Relaxed surfaces of ScHf2N2S2 (R-3m)

Miller indices refer to the conventional cell with roughly a = 3.6 Å, c = 27.7 Å. A slab's termination, or an adsorbate's site, needn't be the most stable one. Unless it was free, the lattice is the bulk crystal's, which may come from another functional.

A (0001) slab (2 Hf, 2 N, 2 S and 1 Sc atoms), relaxed in r2SCAN with the first 4 atoms held:
7
Lattice="3.6018 0 0 -1.8009 3.1193 0 0 0 22.6375" pbc="T T F"
Hf 0 0 6.303
N 1.801 1.04 6.554
N 0 0 8.387
Hf 1.801 1.04 8.784
S 0 2.08 10.665
Sc 0 0 12.406
S 1.801 1.04 13.686

A (0001) slab with CO added as an adsorbate (1 C, 6 Hf, 6 N, 1 O, 6 S and 3 Sc atoms), relaxed in r2SCAN with the first 9 atoms held:
23
Lattice="0 6.2385 0 -5.4027 3.1193 0 0 0 22.6375" pbc="T T F"
S -1.801 1.04 6.375
S -3.602 4.159 6.375
S 0 4.159 6.375
Sc 0 0 7.657
Sc -1.801 3.119 7.657
Sc -3.602 6.239 7.657
S -3.602 2.08 9.383
S 0 2.08 9.383
S -1.801 5.199 9.383
Hf -0.031 4.134 11.288
Hf -3.603 4.203 11.274
Hf -1.769 7.251 11.287
N -1.884 3.067 11.688
N -3.601 6.347 11.669
N -5.321 9.305 11.688
N -1.629 0.941 13.536
N -0.173 4.059 13.537
N -3.602 4.347 13.468
Hf -5.234 3.024 13.797
Hf -1.971 3.022 13.79
Hf -3.603 6.392 13.83
C -3.615 2.148 15.208
O -3.6 7.222 15.778

A (0001) slab with CO added as an adsorbate (1 C, 6 Hf, 6 N, 1 O, 6 S and 3 Sc atoms), relaxed in r2SCAN with the first 9 atoms held:
23
Lattice="0 6.2385 0 -5.4027 3.1193 0 0 0 22.6375" pbc="T T F"
S -1.801 1.04 6.375
S -3.602 4.159 6.375
S 0 4.159 6.375
Sc 0 0 7.657
Sc -1.801 3.119 7.657
Sc -3.602 6.239 7.657
S -3.602 2.08 9.383
S 0 2.08 9.383
S -1.801 5.199 9.383
Hf -1.815 7.268 11.246
Hf -3.584 4.155 11.287
Hf -5.398 7.295 11.287
N -5.359 3.129 11.701
N -1.771 3.151 11.702
N -3.663 6.203 11.715
N -1.822 7.264 13.298
N -3.593 4.141 13.689
N -0.011 4.175 13.688
Hf -1.812 3.065 13.809
Hf -3.624 6.226 13.832
Hf -0.051 6.255 13.81
C -1.934 7.199 14.854
O -0.757 1.644 15.253
